Relaxed structures from a DFT study of the aqueous cleavage of the B-O bond of B(OH)F-OSi(OH)3 (a cluster model of borosilicate glass) by F⁻; 3 further explicit waters

They can include metastable forms and fragments. Learned potentials proposed many of the starting structures.

The reactants' complex (1 B, 2 F, 10 H, 8 O and 1 Si atoms, charge -1, singlet), relaxed in B3LYP-D4 in a continuum of water:
22
pbc="F F F"
O -1.509 0.48 -1.141
Si -0.476 -0.455 -1.972
O 0.863 0.294 -2.51
O -1.338 -0.97 -3.261
O -0.002 -1.743 -1.068
B 0.213 -2.279 0.158
O 0.032 -1.699 1.357
F 0.668 -3.562 0.174
F -0.855 0.695 1.325
O -2.83 0.991 3.07
O 1.39 2.04 1.185
O 2.774 0.665 -0.694
H -1.31 0.631 -0.172
H 1.607 0.431 -1.856
H -0.866 -1.401 -3.988
H -0.316 -0.758 1.35
H -2.107 0.89 2.403
H -3.621 1.182 2.545
H 1.788 2.056 2.069
H 0.531 1.554 1.293
H 2.313 1.143 0.046
H 3.05 -0.184 -0.315

The products' complex (1 B, 2 F, 10 H, 8 O and 1 Si atoms, charge -1, singlet), relaxed in B3LYP-D4 in a continuum of water:
22
pbc="F F F"
O -0.563 -1.625 -1.258
Si 0.119 -0.302 -1.919
O -0.468 -0.249 -3.453
O 1.744 -0.379 -2.051
O -0.27 1.032 -1.042
B -1.858 -0.154 1.793
O -1.408 -1.421 1.245
F -0.8 0.481 2.544
F -2.936 -0.359 2.712
O 1.352 1.597 1.159
O 3.074 -0.332 0.305
O -2.238 0.759 0.728
H -0.857 -1.581 -0.305
H -0.04 0.346 -4.085
H 2.283 -0.372 -1.216
H -1.112 -2.043 1.925
H 0.867 1.55 0.306
H 0.704 1.222 1.786
H 2.532 0.382 0.73
H 3.973 0.027 0.252
H -1.059 0.966 -0.429
H -3.038 0.456 0.273

An intermediate (1 B, 2 F, 10 H, 8 O and 1 Si atoms, charge -1, singlet), relaxed in B3LYP-D4 in a continuum of water:
22
pbc="F F F"
O -1.173 -0.876 -0.816
Si -0.199 -1.259 0.456
O 0.491 -2.708 0.152
O -1.071 -1.484 1.824
O 0.894 -0.088 0.704
B 1.616 0.869 -0.086
O 0.871 2.112 -0.187
F 2.905 1.095 0.494
F 1.879 0.345 -1.425
O 2.629 -2.308 -1.498
O -2.542 0.804 2.192
O -1.781 1.762 -0.291
H -1.519 0.046 -0.799
H 1.269 -2.687 -0.459
H -1.651 -0.717 2.061
H 1.321 2.766 -0.741
H 2.484 -1.343 -1.585
H 2.518 -2.66 -2.394
H -3.499 0.65 2.208
H -2.369 1.246 1.328
H -0.821 2.027 -0.298
H -2.252 2.407 -0.839

An intermediate (1 B, 2 F, 10 H, 8 O and 1 Si atoms, charge -1, singlet), relaxed in B3LYP-D4 in a continuum of water:
22
pbc="F F F"
O 2.295 -0.704 -0.176
Si 1.026 -0.102 -0.862
O 1.148 1.477 -1.272
O 0.464 -0.874 -2.22
O -0.326 -0.215 0.216
B -1.833 -0.243 -0.074
O -2.108 0.136 -1.423
F -2.434 0.668 0.813
F -2.268 -1.554 0.238
O 2.661 -1.283 2.318
O 0.133 -0.561 2.673
O -1.205 2.648 -2.019
H 2.551 -1.089 1.325
H 0.333 1.964 -1.556
H 0.506 -1.842 -2.22
H -1.585 -0.388 -2.054
H -0.126 -0.339 1.235
H 2.789 -2.241 2.384
H 1.093 -0.844 2.688
H 0.093 0.277 3.161
H -1.69 1.813 -1.805
H -1.518 3.296 -1.369

A reactant or product on its own (1 B, 1 F, 4 H, 5 O and 1 Si atoms, singlet), relaxed in B3LYP-D4 in a continuum of water:
12
pbc="F F F"
O 2.214 0.221 0.915
B 1.408 1.236 0.529
F 1.891 2.487 0.67
O 0.155 1.106 0.01
Si -0.837 -0.156 -0.343
O -2.262 -0.012 0.423
O 0.053 -1.451 0.114
O -1.266 -0.151 -1.909
H 1.799 -0.653 0.785
H -2.289 -0.008 1.391
H -0.277 -2.356 0.008
H -0.589 -0.264 -2.593
